Relaxed structures: NaHF2

One point defect at a time was put into NaHF2: H vacancy; F vacancy; Na vacancy. The perfect cell has 32 atoms. Its lattice was held, and the atoms relaxed.

NaHF2 (Pnnm), relaxed in PBEsol (Quantum ESPRESSO):
{"group": "Pnnm", "cell": {"a": 4.708, "b": 5.548, "c": 3.424}, "sites": [["F", "4g", 0.1988, 0.6173, 0], ["H", "2c", 0, 0.5, 0], ["Na", "2a", 0, 0, 0]]}

A neutral H vacancy in NaHF2 (Pnnm), 32-atom cell, spin-polarized, relaxed in PBEsol (Quantum ESPRESSO):
{"group": "C2/m", "cell": {"a": 9.415, "b": 13.695, "c": 7.276, "beta": 130.32}, "sites": [["F", "4i", 0.035, 0.5, 0.3988], ["F", "4i", 0.0437, 0, 0.3856], ["F", "8j", 0.0408, 0.2486, 0.3827], ["F", "8j", 0.1576, 0.1277, 0.1163], ["F", "8j", 0.158, 0.3779, 0.1177], ["H", "2c", 0, 0, 0.5], ["H", "4g", 0, 0.1282, 0], ["H", "4g", 0, 0.3775, 0], ["H", "4h", 0, 0.2485, 0.5], ["Na", "4e", 0.25, 0.25, 0], ["Na", "4i", 0.2477, 0, 0.0077], ["Na", "8j", 0.247, 0.375, 0.5024]]}

A neutral H vacancy in NaHF2 (Pnnm), 32-atom cell, spin-polarized, relaxed in r2SCAN (VASP):
{"group": "C2/m", "cell": {"a": 9.368, "b": 13.382, "c": 7.198, "beta": 130.6}, "sites": [["F", "4i", 0.034, 0.5, 0.3962], ["F", "4i", 0.0435, 0, 0.3841], ["F", "8j", 0.0403, 0.2482, 0.3808], ["F", "8j", 0.1588, 0.1275, 0.1175], ["F", "8j", 0.1594, 0.3776, 0.12], ["H", "2c", 0, 0, 0.5], ["H", "4g", 0, 0.1281, 0], ["H", "4g", 0, 0.3772, 0], ["H", "4h", 0, 0.248, 0.5], ["Na", "4e", 0.25, 0.25, 0], ["Na", "4i", 0.2472, 0, 0.0055], ["Na", "8j", 0.2467, 0.3751, 0.5029]]}

A neutral F vacancy in NaHF2 (Pnnm), 32-atom cell, spin-polarized, relaxed in PBEsol (Quantum ESPRESSO):
31
Lattice="-4.7075 5.5476 0 -4.7075 -5.5476 0 4.7075 0 6.8474" pbc="T T T"
H -4.653 -2.802 0
F -5.572 -2.171 0
Na -4.69 0.004 0
Na -0.041 -0.018 0
F -3.767 2.136 0
H -4.712 2.766 0
F -5.664 3.403 0
Na -2.365 -2.758 1.733
F -3.3 -0.64 1.735
H -7.067 0.004 1.697
H -2.362 0.003 1.736
F -1.421 0.646 1.73
F -6.134 0.659 1.7
Na -2.34 2.767 1.717
F -3.292 4.894 1.693
F -3.773 -3.42 3.441
H -0.001 -2.767 3.416
F -0.936 -2.115 3.419
Na -4.71 0.006 3.427
Na -0.003 0.006 3.421
F -3.773 2.128 3.407
H -0.001 2.781 3.431
F -0.936 3.432 3.428
F -1.421 -4.901 5.117
Na -2.34 -2.78 5.13
F 1.407 -0.64 5.112
H 2.345 0.003 5.112
F -1.426 0.659 5.147
Na -2.365 2.789 5.114
F -3.292 -0.653 5.154
H -2.36 0.004 5.15

A neutral F vacancy in NaHF2 (Pnnm), 32-atom cell, spin-polarized, relaxed in r2SCAN (VASP):
31
Lattice="-4.6841 5.4657 0 -4.6841 -5.4657 0 4.6841 0 6.6909" pbc="T T T"
H -4.31 -2.972 0
F -5.562 -2.14 0
Na -4.692 -0.091 0
Na -0.111 -0.035 0
F -3.791 2.064 0
H -4.716 2.678 0
F -5.688 3.339 0
H -7.061 0.016 1.645
F -6.128 0.67 1.645
Na -2.293 2.762 1.624
F -3.321 4.844 1.641
Na -2.351 -2.704 1.725
F -3.278 -0.641 1.7
H -2.351 0.016 1.712
F -1.413 0.66 1.712
H 0.006 -2.704 3.328
F -0.929 -2.055 3.344
Na -4.694 0.028 3.321
F -3.744 2.107 3.31
F -0.929 3.41 3.347
F -3.744 -3.359 3.381
H -4.678 -2.704 3.363
Na -0.009 0.028 3.37
F -1.413 -4.805 4.979
F 1.406 -0.641 4.991
H -2.377 0.016 5.046
H 2.333 0.016 4.979
F -1.444 0.67 5.046
Na -2.351 2.762 4.966
Na -2.293 -2.704 5.067
F -3.321 -0.621 5.05

A neutral Na vacancy in NaHF2 (Pnnm), 32-atom cell, spin-polarized, relaxed in PBEsol (Quantum ESPRESSO):
{"group": "C2/m", "cell": {"a": 9.415, "b": 13.695, "c": 7.276, "beta": 130.32}, "sites": [["F", "4i", 0.1855, 0.5, 0.5859], ["F", "4i", 0.2069, 0, 0.6182], ["F", "8j", 0.0837, 0.3755, 0.8745], ["F", "8j", 0.1013, 0.141, 0.8749], ["F", "8j", 0.211, 0.2485, 0.619], ["H", "4f", 0.25, 0.25, 0.5], ["H", "4i", 0.2441, 0.5, 0.4877], ["H", "8j", 0.2467, 0.3689, 0.0014], ["Na", "2b", 0, 0.5, 0], ["Na", "4g", 0, 0.2483, 0], ["Na", "4h", 0, 0.1244, 0.5], ["Na", "4h", 0, 0.3706, 0.5]]}

A neutral Na vacancy in NaHF2 (Pnnm), 32-atom cell, spin-polarized, relaxed in r2SCAN (VASP):
{"group": "C2/m", "cell": {"a": 9.368, "b": 13.382, "c": 7.198, "beta": 130.6}, "sites": [["F", "4i", 0.1838, 0.5, 0.5893], ["F", "4i", 0.2051, 0, 0.6151], ["F", "8j", 0.0818, 0.3774, 0.8709], ["F", "8j", 0.0972, 0.1358, 0.8759], ["F", "8j", 0.2121, 0.2477, 0.6213], ["H", "4f", 0.25, 0.25, 0.5], ["H", "4i", 0.2478, 0.5, 0.4867], ["H", "8j", 0.2445, 0.1271, 0.9961], ["Na", "2b", 0, 0.5, 0], ["Na", "4g", 0, 0.2493, 0], ["Na", "4h", 0, 0.1262, 0.5], ["Na", "4h", 0, 0.3687, 0.5]]}
